Relaxed structures: P42/mnm MoO2(101) on R-3m As(0001)

4 cells of MoO2(101) on 9 of As(0001), with [1-2-1] along [1-210]; the film is strained by +0.7% and −0.4% in the plane and +0.2% along its normal. The learned potential PET-MAD placed the film on the substrate, for up to three pairs of terminations. DFT then relaxed up to 6 Å on each side of the interface, with the rest of the substrate held and the rest of the film rigid, and the same atoms of each slab alone.

The interface (72 As, 40 Mo and 80 O atoms), relaxed in r2SCAN+rVV10:
192
Lattice="11.296 0 0 -5.648 9.7827 0 0 0 38.4" pbc="T T F"
As 0.005 0.003 6.645
As 3.77 0.003 6.645
As 7.535 0.003 6.645
As -1.878 3.264 6.645
As 1.887 3.264 6.645
As 5.653 3.264 6.645
As -3.761 6.525 6.645
As 0.005 6.525 6.645
As 3.77 6.525 6.645
As 1.887 1.09 7.939
As 5.652 1.09 7.939
As 9.418 1.09 7.939
As 0.004 4.351 7.939
As 3.769 4.351 7.939
As 7.535 4.351 7.939
As -1.879 7.612 7.939
As 1.887 7.612 7.939
As 5.652 7.612 7.939
As 0.001 2.174 10.237
As 3.766 2.174 10.237
As 7.531 2.174 10.237
As -1.882 5.435 10.237
As 1.883 5.435 10.237
As 5.649 5.435 10.237
As -3.765 8.696 10.237
As 0.001 8.696 10.237
As 3.766 8.696 10.237
As 0 0 11.516
As 3.765 0 11.516
As 7.531 0 11.516
As -1.883 3.261 11.516
As 1.883 3.261 11.516
As 5.648 3.261 11.516
As -3.765 6.522 11.516
As 0 6.522 11.516
As 3.765 6.522 11.516
As 1.883 1.087 13.808
As 5.648 1.087 13.808
As 9.413 1.087 13.808
As 0 4.348 13.808
As 3.765 4.348 13.808
As 7.531 4.348 13.808
As -1.883 7.609 13.808
As 1.883 7.609 13.808
As 5.648 7.609 13.808
As -0.013 2.165 15.097
As 3.777 2.178 15.096
As 7.516 2.182 15.113
As -1.884 5.43 15.09
As 1.856 5.448 15.086
As 5.648 5.423 15.095
As -3.756 8.69 15.105
As 0.003 8.699 15.09
As 3.768 8.713 15.096
As 1.904 3.362 17.242
As 3.69 6.443 17.193
As -0.112 6.582 17.533
As -5.589 9.761 17.517
As 7.5 0.011 17.567
As -1.887 3.28 17.572
As 3.704 0.068 17.758
As 7.433 6.539 17.801
As 0.122 4.338 18.625
As 1.964 7.499 18.583
As 5.298 7.527 18.745
As 9.512 1.027 18.769
As 1.804 1.408 18.779
As 3.314 4.631 18.806
As 5.744 3.211 18.916
As -2.129 7.755 19.077
As 5.688 0.638 19.154
As 7.964 4.526 19.171
O 7.924 0.475 21.149
O 9.579 2.834 21.135
O 3.718 2.898 21.15
O 5.352 5.273 21.115
O -0.532 5.401 21.149
O 6.632 7.806 21.14
O 2.623 0.29 21.171
O 1.053 7.68 21.167
Mo 9.697 1.005 21.491
Mo 2.078 2.052 21.532
Mo 5.481 3.466 21.5
Mo -2.185 4.607 21.512
Mo 4.98 7.101 21.508
Mo -2.86 8.247 21.519
Mo 0.617 9.515 21.53
Mo 1.244 5.899 21.6
O 0.247 1.077 22.199
O 7.293 3.551 22.248
O 1.27 3.74 22.22
O 3.077 6.013 22.245
O 4.105 8.678 22.227
O 5.503 1.357 22.288
O -2.954 6.228 22.305
O -1.11 8.445 22.329
O 8.937 1.376 23.349
O 5.624 6.544 23.347
O 2.812 1.653 23.359
O 4.665 3.825 23.396
O -1.417 4.08 23.38
O 0.479 6.256 23.377
O -3.775 8.702 23.366
O 1.407 8.97 23.38
Mo 1.144 0.599 24.04
Mo 0.402 4.282 24.046
Mo 4.642 1.877 24.069
Mo 8.206 3.069 24.057
Mo 3.968 5.506 24.05
Mo -3.825 6.76 24.072
Mo -0.255 7.975 24.093
Mo 3.221 9.2 24.05
O 6.49 2.239 24.633
O 0.528 2.386 24.623
O 2.258 4.66 24.623
O 7.595 4.852 24.627
O -1.981 7.128 24.637
O 3.355 7.299 24.627
O 5.078 9.559 24.625
O -0.865 9.75 24.639
O 8.208 0.323 25.701
O 2.262 0.491 25.695
O 3.97 2.771 25.72
O 9.326 2.938 25.708
O -0.257 5.208 25.697
O 5.085 5.389 25.703
O 6.793 7.663 25.715
O 0.861 7.829 25.73
Mo 4.088 0.865 26.269
Mo 7.618 2.089 26.267
Mo -0.148 3.31 26.269
Mo 3.382 4.534 26.267
Mo 6.912 5.756 26.269
Mo -0.854 6.98 26.267
Mo 2.676 8.201 26.269
Mo -5.09 9.426 26.267
O 5.935 1.129 27.002
O -0.134 1.374 27.007
O 1.699 3.575 27.002
O 6.926 3.82 27.007
O -2.537 6.021 27.002
O 2.69 6.266 27.007
O 4.523 8.466 27.002
O -1.546 8.711 27.007
O 3.216 1.33 28.039
O 8.456 1.561 28.037
O -1.021 3.775 28.039
O 4.22 4.007 28.037
O 6.039 6.221 28.039
O -0.016 6.452 28.037
O 1.804 8.667 28.039
O -4.252 8.898 28.037
Mo 6.819 0.577 28.799
Mo -1.056 1.864 28.799
Mo 2.583 3.022 28.799
Mo 6.004 4.31 28.799
Mo -1.653 5.468 28.799
Mo 1.768 6.756 28.799
Mo 5.407 7.914 28.799
Mo -2.468 9.201 28.799
O 0.808 2.234 29.357
O 6.206 2.378 29.354
O 7.868 4.679 29.357
O 1.97 4.824 29.354
O 3.632 7.125 29.357
O -2.266 7.269 29.354
O -0.604 9.571 29.357
O 4.794 9.715 29.354
O 2.468 0.257 30.502
O 7.898 0.379 30.501
O 9.528 2.703 30.502
O 3.662 2.825 30.501
O 5.292 5.149 30.502
O -0.574 5.27 30.501
O 1.056 7.594 30.502
O 6.486 7.716 30.501
Mo 9.852 0.748 30.966
Mo 1.808 2.13 30.971
Mo 5.616 3.194 30.966
Mo -2.428 4.576 30.971
Mo 1.38 5.64 30.966
Mo 4.632 7.021 30.971
Mo -2.856 8.085 30.966
Mo 0.396 9.467 30.971
O 0.191 1.242 31.7
O 5.659 1.351 31.702
O 7.251 3.688 31.7
O 1.423 3.797 31.702
O 3.015 6.134 31.7
O -2.813 6.243 31.702
O -1.221 8.579 31.7
O 4.247 8.688 31.702

The strained slab of P42/mnm MoO2(101) alone (40 Mo and 80 O atoms), relaxed in r2SCAN+rVV10:
120
Lattice="11.296 0 0 -5.648 9.7827 0 0 0 24" pbc="T T F"
O 2.397 0.307 6.72
O 7.912 0.385 6.721
O 3.677 2.83 6.72
O 9.458 2.753 6.72
O 5.222 5.199 6.72
O -0.56 5.277 6.72
O 0.986 7.645 6.72
O 6.5 7.722 6.719
Mo 9.64 0.987 7.268
Mo 2.056 2.105 7.268
Mo 5.404 3.432 7.269
Mo -2.18 4.551 7.269
Mo 1.168 5.878 7.268
Mo 4.879 6.996 7.268
Mo -3.068 8.323 7.269
Mo 0.643 9.442 7.27
O 0.168 1.125 7.879
O 5.5 1.311 7.877
O 7.23 3.575 7.877
O 1.264 3.753 7.88
O 2.992 6.016 7.879
O -2.971 6.202 7.878
O -1.242 8.466 7.876
O 4.087 8.645 7.879
O 8.823 1.377 8.97
O 2.803 1.592 8.97
O 4.587 3.823 8.971
O -1.433 4.038 8.971
O 0.35 6.269 8.97
O 5.627 6.483 8.97
O -3.886 8.714 8.971
O 1.391 8.929 8.971
Mo 1.091 0.658 9.732
Mo 4.633 1.873 9.733
Mo 8.151 3.103 9.732
Mo 0.397 4.319 9.733
Mo 3.915 5.55 9.732
Mo -3.839 6.764 9.733
Mo -0.321 7.995 9.732
Mo 3.222 9.21 9.733
O 6.443 2.257 10.287
O 0.518 2.417 10.288
O 2.207 4.703 10.287
O 7.578 4.862 10.287
O -2.029 7.148 10.287
O 3.342 7.308 10.288
O 5.031 9.594 10.287
O -0.894 9.754 10.287
O 8.158 0.34 11.345
O 2.237 0.497 11.345
O 3.922 2.785 11.344
O 9.297 2.943 11.345
O -0.314 5.231 11.345
O 5.061 5.389 11.345
O 6.745 7.676 11.345
O 0.825 7.835 11.345
Mo 4.054 0.883 11.926
Mo 7.583 2.107 11.924
Mo -0.182 3.328 11.926
Mo 3.348 4.553 11.924
Mo 6.878 5.774 11.926
Mo -0.889 6.998 11.924
Mo 2.642 8.22 11.926
Mo -5.125 9.444 11.924
O 5.901 1.148 12.659
O -0.169 1.393 12.664
O 1.665 3.593 12.659
O 6.891 3.838 12.664
O -2.571 6.039 12.659
O 2.655 6.284 12.664
O 4.489 8.485 12.659
O -1.581 8.73 12.664
O 3.181 1.348 13.696
O 8.422 1.579 13.694
O -1.055 3.794 13.696
O 4.186 4.025 13.694
O 6.005 6.239 13.696
O -0.05 6.471 13.694
O 1.769 8.685 13.696
O -4.286 8.916 13.694
Mo 6.785 0.595 14.456
Mo 10.205 1.883 14.456
Mo 2.549 3.04 14.456
Mo 5.969 4.328 14.456
Mo -1.687 5.486 14.456
Mo 1.733 6.774 14.456
Mo 5.373 7.932 14.456
Mo -2.503 9.22 14.456
O 0.774 2.252 15.014
O 6.172 2.396 15.011
O 7.834 4.698 15.014
O 1.936 4.842 15.011
O 3.598 7.143 15.014
O -2.3 7.288 15.011
O -0.638 9.589 15.014
O 4.76 9.733 15.011
O 2.433 0.276 16.159
O 7.864 0.397 16.158
O 9.493 2.721 16.159
O 3.628 2.843 16.158
O 5.257 5.167 16.159
O -0.608 5.289 16.158
O 1.021 7.613 16.159
O 6.452 7.734 16.158
Mo 9.818 0.766 16.623
Mo 1.773 2.148 16.628
Mo 5.581 3.212 16.623
Mo -2.463 4.594 16.628
Mo 1.345 5.658 16.623
Mo 4.597 7.04 16.628
Mo -2.891 8.104 16.623
Mo 0.361 9.485 16.628
O 0.156 1.261 17.357
O 5.625 1.37 17.359
O 7.216 3.706 17.357
O 1.389 3.815 17.359
O 2.98 6.152 17.357
O -2.847 6.261 17.359
O -1.256 8.598 17.357
O 4.213 8.707 17.359
